Relaxed structures: CuIr on amorphous Al2O3

The learned potential PET-MAD made the oxide and the electrode by melting and quenching. DFT then relaxed the atoms toward forces of 0.1 eV/Å.

A periodic stack of oxide and electrode (Al58Cu47Ir47O87), relaxed in r2SCAN:
239
Lattice="10.5 0 0 0 10.5 0 0 0 27.0519" pbc="T T T"
O 7.388 8.472 0.109
O 9.904 10.135 0.063
Al 9.778 3.287 0.449
O 1.644 5.958 0.633
O 6.773 5.908 0.67
Al -0.001 6.314 0.784
O 1.068 3.153 1.111
O 8.864 1.87 1.175
O 3.818 4.494 1.241
O 4.246 1.605 1.268
O 6.319 3.361 1.276
Al 7.079 1.741 1.444
O 9.648 4.866 1.407
O 2.193 9.484 1.454
O 6.499 0.086 1.552
Al 4.743 10.281 1.599
Al 9.681 0.336 1.693
Al 7.102 8.93 1.845
Al 4.694 3.145 1.985
Al 2.558 5.484 2.005
O 10.486 7.614 2.028
O 5.296 8.513 2.007
O 0.623 0.989 2.376
Al 6.729 5.905 2.463
Al 1.55 8.246 2.513
O 8.751 9.552 2.532
O 2.839 7.104 2.76
O 7.58 7.414 2.774
Al 1.137 2.804 2.855
Al 2.149 0.254 2.966
Al 9.326 4.657 3.141
O 3.925 10.397 3.207
O 7.128 1.842 3.275
O 7.6 4.593 3.264
Al 4.481 7.575 3.273
Al 9.207 7.8 3.334
O 1.87 4.565 3.377
O 5.216 5.977 3.351
O 2.374 1.89 3.722
O 10.098 3.191 3.697
O 5.033 3.362 3.666
O 1.291 9.386 3.875
O 9.709 6.107 3.952
Al 6.811 3.368 4.312
Al 7.651 0.905 4.67
O 9.407 0.516 4.814
Al 4.594 4.713 4.773
O 4.56 8.433 4.811
Al 4.585 10.193 4.847
O 9.592 8.189 5.082
Al 9.785 2.256 5.208
Al 2.064 5.007 5.174
Al 0.044 9.664 5.171
O 6.252 0.085 5.298
O 3.486 6.074 5.292
O 8.049 2.546 5.424
Al 2.551 2.072 5.481
O 3.21 3.693 5.601
O 6.09 4.417 5.62
Al 9.742 6.425 5.719
O 3.299 0.47 5.839
O 0.851 2.343 5.934
O 0.752 5.588 6.122
Al 4.216 7.409 6.246
O 8.393 5.617 6.455
O 0.725 10.016 6.692
O 5.694 6.861 6.903
Al 6.677 5.441 6.973
O 3.058 8.393 7.1
Al 2.398 10.042 7.271
Cu 6.836 10.464 7.279
Cu 5.34 1.963 7.707
Cu 9.474 0.052 7.821
Cu 0.985 2.473 7.899
Cu 8.902 4.446 8.046
Ir 1.039 5.016 8.326
Cu 7.998 8.18 8.293
Cu 3.687 3.848 8.39
Ir 7.856 1.883 8.635
Cu 2.136 7.604 8.646
Ir 3.158 1.362 8.836
Ir 6.281 3.923 9.046
Ir 9.887 6.72 9.108
Cu 4.796 9.922 9.118
Cu 7.447 10.098 9.558
Cu 10.23 1.407 9.705
Ir 7.56 5.996 9.761
Ir 9.905 9.102 9.829
Cu 5.615 1.549 9.977
Ir 1.839 9.97 10.047
Cu 1.795 3.016 10.068
Cu 2.754 5.511 10.083
Cu 6.213 8.096 10.06
Ir 8.706 3.603 10.353
Cu 5.06 5.945 10.441
Ir 3.768 8.185 10.741
Cu 4.24 3.559 10.756
Ir 0.32 4.879 10.78
Ir 1.215 7.453 10.934
Ir 3.385 1.089 11.444
Ir 7.894 1.346 11.375
Cu 9.178 6.958 11.497
Ir 6.694 4.389 11.742
Ir 5.661 10.039 11.672
Ir 10.404 0.126 11.855
Ir 8.124 9.21 11.927
Ir 10.312 2.673 12.146
Cu 6.633 6.962 12.162
Ir 5.64 2.125 12.432
Ir 2.219 3.804 12.457
Ir 3.138 6.337 12.502
Ir 2.346 9.389 12.575
Cu 8.955 4.91 12.71
Cu 10.456 8.434 12.97
Ir 0.69 5.917 13.175
Ir 4.606 8.244 13.245
Ir 1.708 1.239 13.417
Ir 4.663 4.369 13.355
Ir 7.126 0.378 13.738
Ir 4.242 0.362 13.84
Cu 8.39 7.074 13.779
Ir 8 2.919 13.903
Cu 6.873 5.209 14.218
Ir 9.794 1.095 14.267
Ir 0.498 3.538 14.517
Cu 3.194 2.737 14.674
Cu 2.501 7.664 14.654
Ir 2.566 5.166 14.845
Ir 6.495 8.494 14.841
Ir 8.889 9.289 14.938
Ir 5.71 2.346 14.995
Ir 1.042 9.71 15.013
Ir 4.898 6.419 15.139
Cu 9.132 5.066 15.232
Ir 10.467 7.284 15.153
Cu 3.463 9.469 15.949
Cu 1.242 1.568 16.003
Cu 5.717 0.029 16.124
Ir 7.935 1.341 16.119
Cu 7.451 6.656 16.293
Ir 7.232 3.898 16.442
Cu 3.708 1.391 16.503
Cu 4.528 3.987 16.451
Cu 9.795 3.135 16.781
Ir 0.697 5.489 16.772
Cu 2.192 3.514 16.976
Ir 1.482 8.07 17.059
Ir 5.256 8.094 17.086
Ir 9.946 10.443 17.079
Ir 3.28 6.096 17.242
Cu 7.555 9.297 17.174
Cu 9.426 7.727 17.445
Cu 5.816 2.038 17.664
Cu 5.779 5.633 17.7
Cu 2.013 10.437 17.773
Cu 8.945 5.321 17.864
Cu 4.473 10.318 18.171
Cu 0.582 1.805 18.366
Cu 8.414 1.631 18.504
Cu 3.188 1.979 18.721
Cu 3.261 8.222 18.788
Cu 7.148 3.904 18.859
Ir 1.22 6.407 19.049
Cu 0.161 8.966 19.083
Al 3.327 4.964 19.486
O 2.724 3.357 20.031
Al 9.271 4.826 20.246
O 8.202 1.913 20.405
O 7.503 4.637 20.612
O 3.797 8.503 20.627
O 6.839 9.807 20.572
O 4.536 5.379 20.661
O 6.612 7.352 20.756
O 9.679 8.472 20.832
O 10.382 3.525 20.886
Al 5.455 8.739 20.926
Al 6.171 5.657 21.112
O 1.558 6.908 21.146
Al 7.973 8.495 21.064
Al 7.093 0.901 21.299
O 0.653 1.216 21.345
Al 1.654 2.853 21.321
Al 9.528 1.897 21.604
O 9.597 5.741 21.772
Al 10.485 7.236 21.782
Al 2.842 7.812 21.902
O 5.662 1.399 22.081
O 8.537 0.482 22.366
O 2.752 1.703 22.419
Al 1.576 0.41 22.599
O 1.667 4.231 22.635
Al 10.371 4.426 22.721
O 5.332 8.813 22.706
O 1.954 9.165 22.693
O 7.898 8.333 22.86
Al 4.356 1.957 23.027
O 6.206 5.767 22.967
O 9.734 2.82 23.128
O 3.358 6.787 23.275
O 4.413 3.732 23.367
Al 3.055 4.974 23.428
O 0.102 7.359 23.596
Al 6.47 7.455 23.592
Al 8.39 9.865 23.69
Al 5.995 4.3 23.986
O 0.711 0.178 24.137
O 7.204 3.035 24.134
Al 0.895 8.851 24.21
Al 5.244 9.78 24.197
O 9.675 4.935 24.34
O 4.457 0.873 24.517
O 6.879 10.319 24.479
Al 9.076 3.21 24.747
Al 9.305 6.599 24.736
O 9.469 9.116 24.873
Al 7.115 1.481 25.04
O 7.492 6.844 25.021
O 5.277 8.119 24.974
O 8.842 1.319 25.12
O 2.908 5.364 25.151
Al 3.513 7.141 25.157
O 2.219 8.501 25.479
Al 10.447 0.778 25.678
O 5.63 4.512 25.718
O 0.172 2.693 25.923
O 3.413 2.929 26.191
O 1.684 0.753 26.447
Al 4.489 1.434 26.423
O 8.432 3.79 26.395
O 9.78 7.086 26.428
O 6.251 1.689 26.504
Al 3.956 4.796 26.475
Al 6.231 7.186 26.466
Al 9.015 8.717 26.535
O 4.455 6.62 26.622
Al 1.797 2.502 26.698
Al 2.504 9.734 26.792
O 4.208 10.148 26.863
Al 6.872 4.311 26.962

A periodic stack of oxide and electrode (Al58Cu47Ir47O87), relaxed in r2SCAN:
239
Lattice="10.5 0 0 0 10.5 0 0 0 27.9106" pbc="T T T"
O 1.208 1.972 0.032
O 6.64 8.637 0.018
Al 8.535 8.705 0.015
O 5.995 3.571 0.42
Al 2.691 5.951 0.359
Al 0.173 0.571 0.636
O 8.831 4.738 0.565
O 6.259 6.048 0.599
O 3.825 1.455 0.799
Al 5.583 1.87 0.76
O 2.842 4.255 0.792
O 1.572 9.916 0.949
Al 3.411 10.201 0.933
Al 2.541 2.644 1.104
O 0.905 6.148 1.169
Al 0.953 7.995 1.183
Al 7.174 4.686 1.31
Al 5.551 7.655 1.289
O 9.608 8.267 1.435
O 3.903 6.789 1.605
Al 9.974 5.392 1.76
O 4.797 9.495 1.812
O 10.02 1.241 2.124
O 5.966 1.502 2.454
O 8.736 6.252 2.706
O 7.884 9.843 2.736
O 2.132 2.436 2.825
O 6.485 7.693 2.77
O 1.771 7.985 2.828
O 0.027 4.178 2.909
Al 6.116 10.217 2.919
O 7.113 4.17 2.981
Al 8.335 8.066 2.969
Al 0.366 2.46 3.121
Al 3.113 6.769 3.209
Al 9.044 0.502 3.564
O 2.475 5.215 3.785
Al 6.412 2.731 3.856
Al 2.865 3.512 4.115
Al 7.863 5.504 4.117
O 7.721 1.542 4.258
Al 0.893 8.464 4.261
O 9.939 9.463 4.338
O 10.303 1.552 4.488
O 4.518 2.925 4.504
Al 0.548 5.024 4.519
O 5.802 9.593 4.543
O 4.097 7.457 4.556
Al 5.992 7.691 4.561
O 7.976 7.524 4.723
O 6.191 5.86 4.855
O 0.644 6.818 4.941
O 9.267 4.886 5.041
O 1.341 3.477 5.196
O 2.012 9.268 5.337
O 6.931 3.411 5.6
Al 0.419 2.115 6.041
Al 3.3 8.172 5.959
Al 7.712 1.771 6.094
Al 9.745 9.833 6.206
O 8.192 0.048 6.329
Al 4.571 2.507 6.332
Al 6.2 4.862 6.317
Al 5.821 9.96 6.32
O 5.886 1.263 6.492
O 2.984 1.693 6.531
Al 7.973 7.46 6.537
O 6.373 8.242 6.622
Al 2.433 0.013 6.674
O 0.607 0.422 6.695
O 9.32 2.681 6.668
O 4.047 9.601 6.688
Al 9.074 4.508 6.822
Al 0.587 6.927 6.766
O 9.679 8.124 6.835
O 4.762 4.152 7.004
O 7.692 5.717 6.994
O 2.282 7.267 7.058
O 0.122 5.312 7.175
Cu 2.354 2.002 8.531
Cu 0.799 4.461 8.822
Cu 2.232 8.044 8.837
Cu 6.379 8.789 8.787
Ir 6.543 0.999 8.909
Ir 8.691 2.682 8.858
Cu 4.377 4.609 8.956
Cu 1.171 10.386 9.244
Cu 8.572 7.905 9.395
Cu 8.646 5.186 9.559
Cu 0.291 6.595 9.85
Cu 4.341 10.139 9.777
Ir 6.665 3.47 10.025
Cu 6.49 6.197 10.035
Cu 4.514 7.672 10.011
Ir 4.487 2.185 10.063
Ir 0.305 2.292 10.079
Ir 8.553 0.065 10.322
Ir 2.432 3.571 10.486
Ir 2.669 6.098 10.666
Ir 10.399 8.849 10.863
Cu 2.373 0.908 11.035
Ir 2.442 8.859 11.074
Ir 6.814 8.597 11.221
Cu 4.79 4.612 11.312
Ir 6.206 0.663 11.406
Cu 10.144 4.595 11.37
Cu 8.902 6.816 11.483
Ir 8.58 2.424 11.61
Ir 0.005 0.671 12.089
Ir 7.452 4.832 12.07
Cu 0.76 6.707 12.244
Cu 5.342 6.781 12.169
Cu 3.562 2.388 12.419
Ir 4.651 9.282 12.359
Cu 6.002 2.837 12.594
Cu 0.956 2.962 12.553
Ir 8.712 9.293 12.808
Ir 2.725 4.774 12.877
Ir 3.017 7.279 13.128
Ir 0.978 9.066 13.364
Ir 7.485 7.051 13.566
Ir 7.498 1.025 13.727
Cu 9.711 5.584 13.666
Ir 4.815 0.868 13.899
Ir 5.326 4.926 13.867
Ir 1.914 1.06 14.03
Ir 9.376 2.965 14.122
Cu 6.541 9.191 14.475
Ir 3.334 9.389 14.547
Ir 9.887 0.301 14.562
Cu 5.069 7.3 14.728
Ir 1.079 4.096 14.809
Cu 1.044 6.801 14.817
Ir 3.553 3.095 14.855
Ir 7.737 4.789 14.88
Ir 9.441 8.146 14.937
Ir 6.121 2.827 15.242
Ir 3.246 5.581 15.39
Cu 1.237 9.892 15.951
Ir 6.089 0.448 16.194
Ir 8.43 1.644 16.182
Cu 7.097 7.177 16.212
Ir 3.43 0.916 16.311
Cu 0.82 1.799 16.269
Cu 9.396 6.082 16.31
Cu 9.867 3.723 16.647
Ir 5.595 5.08 16.555
Cu 2.42 7.921 16.6
Cu 4.753 8.744 16.613
Cu 8.139 9.458 16.695
Cu 1.127 5.8 17.096
Ir 2.374 3.613 17.159
Ir 10.367 8.327 17.441
Cu 7.824 4.649 17.641
Ir 6.29 2.521 17.767
Ir 10.032 0.334 17.935
Ir 3.636 6.113 17.912
Cu 2.081 10.04 18.206
Ir 4.823 0.147 18.379
Cu 8.416 6.907 18.377
Cu 6.435 8.573 18.372
Cu 7.398 0.43 18.547
Cu 8.689 2.584 18.589
Ir 4.494 3.864 18.641
Cu 10.028 4.939 18.727
Ir 0.672 2.579 18.755
Cu 3.051 1.778 18.858
Ir 6.084 6.083 18.901
Cu 1.604 7.34 18.905
Cu 3.902 8.389 18.92
Cu 8.713 9.062 19.26
Cu 2.018 4.724 19.431
Cu 5.397 1.814 20.063
Al 10.187 0.385 20.401
Al 5.473 4.538 20.84
O 0.097 2.053 20.924
O 3.366 8.233 20.886
O 6.391 7.032 20.987
O 8.714 10.036 21.02
O 0.562 9.524 21.25
O 1.738 4.973 21.361
O 5.768 2.946 21.592
Al 4.755 7.374 21.572
O 9.478 6.98 21.758
Al 2.032 8.852 21.832
O 4.375 5.567 21.854
Al 0.444 5.974 21.981
Al 9.454 8.864 22.145
Al 7.688 6.803 22.167
Al 0.397 2.809 22.487
Al 3.062 4.509 22.564
O 1.518 7.306 22.623
O 5.032 8.683 22.833
O 2.117 2.928 22.919
O 6.854 0.612 22.995
O 7.824 8.365 23.016
O 10.402 4.564 23.122
O 7.239 5.46 23.109
Al 5.712 2.118 23.179
O 2.318 9.931 23.249
O 10.025 1.54 23.511
Al 6.557 9.442 23.53
O 4.395 3.512 23.724
O 4.345 0.977 23.847
O 10.136 9.243 23.778
Al 8.251 1.328 23.895
Al 4.003 9.634 23.985
O 7.192 2.787 24.11
Al 0.82 0.052 24.215
Al 3.117 2.202 24.223
O 2.845 5.439 24.153
Al 2.097 6.993 24.241
Al 7.157 4.508 24.516
Al 10.264 5.091 24.804
O 0.466 6.723 24.971
O 3.148 8.207 24.967
O 1.668 1.377 25.069
O 5.604 9.501 25.092
Al 4.006 4.598 25.239
O 8.204 0.291 25.281
Al 10.136 8.339 25.323
O 8.631 4.865 25.483
O 5.801 4.726 25.673
O 3.122 3.159 25.847
O 0.951 9.475 25.847
O 0.365 3.998 26.13
Al 1.507 2.639 26.301
O 9.006 7.911 26.503
Al 2.467 8.805 26.481
O 3.83 5.654 26.832
Al 5.663 9.711 26.818
Al 8.078 0.917 26.858
Al 9.213 3.988 26.915
O 8.697 2.435 27.168
O 3.876 9.656 27.2
O 6.335 0.786 27.446
Al 5.382 5.019 27.372
O 2.058 7.618 27.672
O 9.183 10.387 27.821

A periodic stack of oxide and electrode (Al58Cu47Ir47O87), relaxed in r2SCAN:
239
Lattice="10.5 0 0 0 10.5 0 0 0 27.5195" pbc="T T T"
O 4.3 5.312 0.092
O 4.92 2.389 0.172
O 0.074 7.332 0.277
O 7.127 4.146 0.369
O 6.3 10.34 0.41
Al 6.167 8.623 0.468
Al 5.437 4.063 0.587
O 0.689 1.666 0.702
Al 0.918 3.434 0.883
O 7.875 8.1 0.897
Al 2.775 5.317 1.001
Al 6.005 1.297 1.202
O 0.838 9.572 1.315
O 4.685 8.37 1.361
Al 8.248 3.627 1.564
O 2.522 3.674 1.717
O 7.679 1.898 1.837
O 10.01 3.975 1.838
O 2.063 6.578 2.009
Al 0.68 7.84 1.981
Al 1.079 0.623 2.12
O 5.117 4.086 2.385
O 5.015 1.447 2.704
O 9.636 6.99 2.72
Al 8.031 7.817 2.715
Al 3.667 2.818 2.787
O 6.454 6.919 2.761
O 2.592 1.091 2.851
Al 4.901 7.802 2.95
Al 8.42 0.781 2.974
O 7.964 4.674 2.959
O 7.886 9.605 3.14
O 10.188 0.826 3.197
Al 6.278 5.189 3.186
Al 9.717 5.258 3.36
Al 4.008 0.317 3.631
O 4.111 6.434 3.746
Al 2.289 6.558 3.798
O 1.319 8.172 3.768
O 0.922 5.328 4.108
O 4.583 9.185 4.067
O 3.086 3.373 4.444
O 8.222 1.129 4.727
O 7.876 7.733 4.747
O 6.278 5.242 4.938
Al 10.143 0.92 5.017
Al 7.877 9.476 4.975
O 9.201 5.278 5.211
O 3.931 0.956 5.255
Al 0.622 8.88 5.252
O 1.277 0.059 5.432
O 10.473 2.6 5.415
Al 1.571 3.348 5.509
O 9.554 9.733 5.512
Al 4.38 6.09 5.618
Al 7.721 6.233 5.562
O 2.612 6.383 5.615
Al 4.093 2.75 5.834
O 5.799 2.522 5.903
Al 0.901 5.999 5.857
Al 4.948 9.185 5.926
O 6.498 10.128 5.901
Al 7.19 1.474 6.174
O 0.31 7.546 6.301
O 5.265 7.484 6.261
Al 2.643 0.518 6.448
Al 9.54 3.97 6.521
Al 6.379 4.132 6.487
O 7.974 3.116 6.567
O 4.524 4.531 6.587
O 2.536 2.346 6.715
O 0.838 4.484 6.684
O 3.531 9.582 6.913
O 7.194 5.634 7.125
Cu 9.566 10.128 7.658
Cu 6.114 7.195 8.173
Cu 10.39 7.316 8.186
Cu 2.689 8.538 8.325
Cu 7.201 0.277 8.38
Ir 8.61 5.46 8.647
Cu 2.347 2.871 8.669
Cu 3.917 5.141 8.693
Cu 8.51 2.695 8.911
Cu 1.197 0.57 9.081
Cu 8.325 8.508 9.076
Cu 0.555 4.824 9.228
Cu 4.571 0.498 9.303
Cu 4.653 2.966 9.711
Cu 6.769 4.146 9.806
Cu 0.331 9.014 9.807
Ir 9.185 0.441 9.896
Ir 1.84 6.936 9.994
Ir 4.385 7.415 9.957
Cu 6.188 9.321 10.048
Cu 0.4 2.577 10.312
Ir 6.627 1.518 10.521
Ir 6.935 6.828 10.539
Ir 9.691 6.781 10.543
Cu 2.792 9.468 10.574
Ir 2.6 4.342 10.692
Ir 2.756 1.587 10.825
Ir 9.108 4.265 10.845
Cu 5.021 5.079 11.057
Cu 8.316 8.89 11.534
Ir 0.588 0.354 11.795
Ir 4.699 0.125 11.902
Ir 8.904 1.766 12.046
Cu 1.183 8.346 12.034
Ir 3.248 6.711 12.133
Ir 0.76 5.641 12.227
Ir 5.39 8.211 12.241
Ir 7.019 3.566 12.325
Ir 4.522 2.78 12.376
Cu 1.56 3.122 12.587
Cu 8.434 5.95 12.653
Cu 6.116 5.892 12.999
Ir 6.722 1.082 13.077
Cu 9.791 3.828 13.223
Cu 9.768 7.876 13.292
Ir 2.696 0.963 13.37
Cu 3.234 8.941 13.435
Ir 3.325 4.726 13.532
Ir 8.895 10.252 13.689
Ir 7.253 8.28 13.915
Ir 0.222 1.638 14.1
Ir 1.635 6.962 14.273
Ir 0.959 9.603 14.368
Ir 5.334 9.891 14.542
Cu 7.966 3.992 14.62
Cu 9.83 5.892 14.614
Cu 4.875 1.877 14.732
Cu 4.762 7.098 14.691
Cu 1.039 4.285 14.84
Ir 5.504 4.321 14.869
Ir 7.411 6.315 15.344
Cu 7.271 1.777 15.363
Cu 2.652 2.668 15.351
Cu 3.032 0.212 15.737
Cu 9.579 8.088 15.897
Cu 2.94 8.352 15.878
Ir 9.854 0.237 16.047
Ir 3.191 5.304 16.029
Ir 9.643 2.884 16.152
Ir 7.416 9.788 16.169
Ir 1.111 6.544 16.792
Cu 5.227 8.5 16.877
Ir 5.499 5.876 16.99
Ir 5.241 0.82 17.068
Ir 7.274 3.848 17.113
Ir 9.46 5.429 17.059
Ir 4.651 3.333 17.155
Cu 1.249 3.857 17.343
Cu 1.058 9.118 17.356
Ir 7.581 7.562 17.6
Ir 7.899 1.407 17.709
Ir 2.804 1.696 17.758
Cu 3.37 7.137 17.899
Ir 0.427 1.347 18.015
Cu 3.394 9.727 17.968
Ir 9.2 9.705 18.268
Ir 6.6 9.82 18.635
Ir 9.397 3.417 18.678
Cu 3.182 4.635 18.681
Cu 10.093 7.324 18.739
Cu 5.776 4.546 19.137
Ir 8.053 5.601 19.238
Cu 5.662 7.157 19.242
Cu 7.965 8.094 19.975
O 2.402 4.901 20.545
O 4.167 7.518 20.564
O 9.108 2.82 20.695
O 1.25 7.574 20.707
O 5.715 10.155 20.679
Al 7.706 3.846 20.871
Al 2.686 6.592 20.865
O 1.114 2.14 21.292
Al 4.497 9.069 21.344
O 2.905 9.991 21.297
Al 1.333 9.116 21.449
O 6.379 2.663 21.459
O 0.044 10.297 21.523
Al 6.582 0.848 21.626
O 3.511 2.509 21.553
Al 2.035 3.6 21.614
Al 8.91 6.34 21.57
Al 9.911 1.606 21.676
O 8.276 0.612 21.904
Al 2.461 1.101 21.855
O 8.483 8.056 21.895
Al 4.897 3.31 22.18
O 7.998 4.965 22.325
Al 9.082 9.613 22.331
O 5.132 5.064 22.443
O 2.803 6.528 22.698
O 10.152 6.235 22.951
O 4.83 8.496 23.022
O 5.858 0.59 23.225
O 1.257 8.707 23.208
Al 4.514 6.644 23.334
O 10.003 2.297 23.407
Al 6.66 4.951 23.407
Al 1.24 6.974 23.383
O 1.93 0.827 23.536
O 1.964 3.748 23.452
O 4.67 3.01 23.934
O 9.523 9.823 24.036
O 6.322 6.507 24.105
O 7.051 3.438 24.189
Al 0.811 10.068 24.349
Al 1.168 2.267 24.369
Al 5.27 9.731 24.426
Al 6.061 1.885 24.5
Al 8.726 2.857 24.533
Al 3.35 3.987 24.603
Al 9.728 5.85 24.692
O 3.952 5.69 24.922
O 6.976 9.233 25.025
O 0.88 6.429 25.058
O 7.805 1.433 25.194
O 9.478 4.255 25.237
Al 7.041 7.496 25.317
Al 8.418 10.31 25.336
O 4.954 0.799 25.451
O 0.436 1.106 25.53
O 4.233 8.634 25.509
O 2.692 2.767 25.728
O 8.732 7.104 25.679
O 1.268 9.242 25.877
Al 4.343 6.729 26.375
Al 3.76 1.532 26.515
Al 2.89 9.07 26.536
Al 1.202 6.534 26.744
O 6.014 7.29 26.732
O 9.349 9.832 26.784
Al 0.664 0.129 27.026
O 2.76 7.302 27.03
O 2.795 0.221 27.182
Al 9.15 8.119 27.2
O 1.401 4.902 27.42

A periodic stack of oxide and electrode (Al58Cu47Ir47O87), relaxed in r2SCAN:
239
Lattice="10.5 0 0 0 10.5 0 0 0 28.4224" pbc="T T T"
O 4.561 2.619 0.206
O 7.907 9.441 0.169
Al 3.719 1.061 0.256
Al 9.355 5.117 0.409
O 5.656 7.341 0.435
Al 2.145 5.672 0.546
O 4.954 10.192 0.627
O 8.792 3.39 0.673
Al 9.799 9.435 0.721
Al 6.148 3.036 0.785
Al 4.203 8.456 0.849
O 1.172 9.443 0.852
O 7.074 1.547 1.02
O 8.192 6.202 0.961
Al 6.658 10.325 1.028
O 9.824 0.662 1.072
O 0.477 5.092 1.055
O 2.857 7.097 1.4
Al 1.209 0.719 1.507
Al 6.61 6.24 1.534
O 5.762 4.618 1.696
Al 8.829 1.949 1.763
O 3.045 1.158 2.081
O 2.61 4.504 2.127
O 9.569 8.492 2.189
O 0.482 2.355 2.476
Al 0.921 4.097 2.515
Al 4.238 4.65 2.691
O 4.11 8.815 2.659
O 6.864 9.565 2.677
Al 3.073 7.447 3.095
Al 8.081 8.318 3.147
O 6.938 6.921 3.189
O 8.125 1.999 3.335
O 0.862 10.433 3.3
O 4.293 6.205 3.533
Al 0.245 8.799 3.52
Al 3.73 1.786 3.575
Al 5.351 9.533 3.716
O 4.585 3.385 3.876
O 5.196 0.796 3.96
O 0.191 4.558 3.985
Al 0.754 1.518 4.068
O 1.64 7.78 4.116
Al 6.943 1.358 4.415
Al 5.686 6.775 4.491
O 9.241 8.377 4.523
O 2.311 2.28 4.61
O 5.393 8.374 4.985
O 7.554 0.032 5.327
O 10.301 1.208 5.468
O 6.005 5.386 5.53
Al 5.281 3.736 5.552
Al 10.279 4.795 5.626
O 6.607 2.589 5.67
O 2.394 5.492 5.657
Al 2.419 3.755 5.852
Al 1.639 7.031 5.869
O 10.432 6.525 6.077
Al 8.961 0.269 6.227
O 8.652 4.425 6.201
Al 9.208 7.801 6.201
O 0.77 3.534 6.542
O 3.953 3.414 6.615
Al 7.304 5.497 6.785
Al 7.779 3.015 6.942
O 7.762 7.142 6.874
O 9.681 9.318 6.953
Al 0.197 1.955 7.098
O 1.812 8.314 7.074
O 8.882 1.735 7.372
O 1.044 0.613 7.766
O 6.771 4.167 7.811
Al 0.67 9.385 8.034
Cu 3.224 8.427 8.486
Cu 5.997 8.385 8.509
Cu 4.05 3.566 8.637
Cu 0.01 4.342 9.147
Cu 2.284 5.383 9.076
Cu 8.427 7.447 9.068
Cu 4.499 6.537 9.274
Cu 5.735 0.444 9.555
Cu 0.8 1.058 9.73
Cu 6.244 4.641 9.653
Ir 0.265 6.737 9.724
Cu 3.336 1 9.883
Ir 2.037 3.191 10.229
Ir 10.088 9.058 10.417
Ir 7.452 9.331 10.424
Cu 9.021 0.947 10.509
Ir 4.577 8.864 10.519
Cu 2.055 9.461 10.465
Ir 6.532 6.961 10.724
Ir 8.761 5.471 10.801
Ir 5.162 2.562 10.851
Cu 7.744 3.074 10.883
Ir 4.017 4.838 11.021
Ir 2.518 6.938 11.069
Ir 10.258 3.133 11.273
Ir 6.877 0.918 11.87
Cu 0.554 0.613 12.079
Ir 4.379 0.432 12.193
Ir 0.043 6.836 12.234
Cu 1.608 4.765 12.35
Ir 6.479 4.824 12.303
Ir 2.955 2.49 12.423
Cu 4.716 6.793 12.591
Ir 3.169 8.806 12.75
Ir 6.228 8.926 12.71
Ir 8.779 9.673 12.659
Ir 8.048 6.997 12.914
Ir 8.891 1.868 13.063
Ir 9.059 4.499 13.277
Cu 5.399 2.582 13.452
Ir 0.669 8.978 13.488
Cu 3.967 4.669 13.575
Ir 0.72 2.7 13.783
Cu 2.165 6.678 13.764
Ir 2.379 0.501 14.01
Ir 7.224 0.293 14.551
Ir 4.735 9.917 14.664
Ir 6.983 5.588 14.789
Ir 10.135 6.437 14.776
Cu 3.306 2.688 14.899
Ir 7.415 3.037 14.854
Cu 1.868 4.633 15.076
Cu 4.325 6.6 15.07
Ir 6.592 8.131 15.118
Ir 9.088 8.797 15.083
Cu 2.681 8.618 15.257
Ir 9.407 1.434 15.545
Cu 5.32 1.675 15.817
Ir 9.899 4.057 15.798
Ir 5.148 4.201 15.817
Ir 0.698 10.12 15.801
Cu 1.726 6.708 16.23
Ir 1.254 2.184 16.339
Cu 8.305 6.807 16.628
Ir 3.207 0.421 16.75
Cu 4.417 8.241 16.914
Ir 6.246 10.037 16.924
Cu 7.621 4.392 17.142
Cu 5.969 6.314 17.102
Ir 7.509 1.762 17.181
Cu 10.373 7.865 17.16
Cu 3.573 5.684 17.264
Ir 3.477 3.038 17.351
Ir 8.932 9.992 17.447
Cu 1.305 4.523 17.508
Cu 2.105 8.874 17.703
Cu 9.755 5.535 18.103
Cu 0.815 0.419 18.219
Ir 9.683 2.925 18.227
Cu 7.032 8.139 18.362
Ir 5.187 1.605 18.629
Cu 1.621 6.732 18.677
Ir 5.338 4.275 18.766
Cu 1.502 2.563 19.029
Cu 4.938 9.431 19.018
Cu 4.713 6.877 19.135
Cu 7.275 5.705 19.237
Cu 7.127 0.087 19.279
Cu 2.852 4.674 19.315
Cu 0.13 8.893 19.324
Ir 7.359 2.793 19.388
Ir 3.063 0.643 19.482
Cu 9.383 0.716 19.647
Cu 2.912 8.534 19.897
O 8.961 5.689 20.157
Al 9.89 4.074 20.591
O 3.132 4.208 21.212
Al 4.724 5.289 21.156
Al 9.804 6.719 21.26
O 0.241 8.209 21.253
O 0.409 2.642 21.442
O 0.496 5.344 21.444
O 9.22 0.255 21.612
O 2.826 1.062 21.659
Al 2.183 2.71 21.748
O 8.543 3.442 21.89
O 6.298 5.383 22.094
Al 9.469 1.889 22.182
Al 2.127 5.34 22.342
O 8.474 7.577 22.267
O 3.729 6.314 22.428
Al 8.983 9.33 22.62
Al 1.172 8.306 22.732
O 2.772 8.987 22.748
Al 7.279 4.137 22.981
Al 7.04 6.759 22.989
Al 3.402 0.2 23.089
O 2.034 3.72 23.274
O 1.354 6.656 23.39
Al 3.985 7.764 23.571
O 5.829 7.863 23.587
O 10.476 9.175 23.708
O 7.695 9.891 23.709
O 6.391 2.961 23.799
O 9.45 1.669 23.945
O 3.665 1.71 24.014
O 7.781 5.559 24.12
O 4.421 9.775 24.273
Al 6.169 9.489 24.567
Al 5.282 2.075 24.78
Al 2.74 3.248 24.846
O 10.118 4.508 24.848
Al 0.835 5.791 24.849
Al 8.194 0.762 25.002
Al 10.183 2.774 25.151
O 6.411 0.769 25.296
O 3.388 7.641 25.288
O 2.319 5.018 25.403
O 10.154 7.056 25.383
Al 10.385 8.884 25.475
O 1.346 2.206 25.603
Al 8.786 5.867 25.605
O 4.305 3.214 25.788
O 8.898 9.81 25.903
O 8.836 2.175 26.227
O 5.737 8.776 26.249
Al 3.962 9.263 26.15
O 1.313 9.655 26.259
O 5.012 5.833 26.519
Al 3.175 6.179 26.477
O 7.695 7.121 26.522
Al 1.913 0.84 26.643
O 3.639 0.471 26.722
Al 5.98 7.173 27.014
O 9.019 4.872 27.087
Al 8.374 8.636 27.13
Al 4.721 4.074 27.26
Al 8.216 3.32 27.37
O 1.676 6.713 27.461
O 6.525 3.704 27.588
O 10.058 8.411 27.665
O 3.354 8.585 27.723
Al 1.502 8.466 27.805
O 3.3 4.903 27.912
O 1.897 1.302 28.331
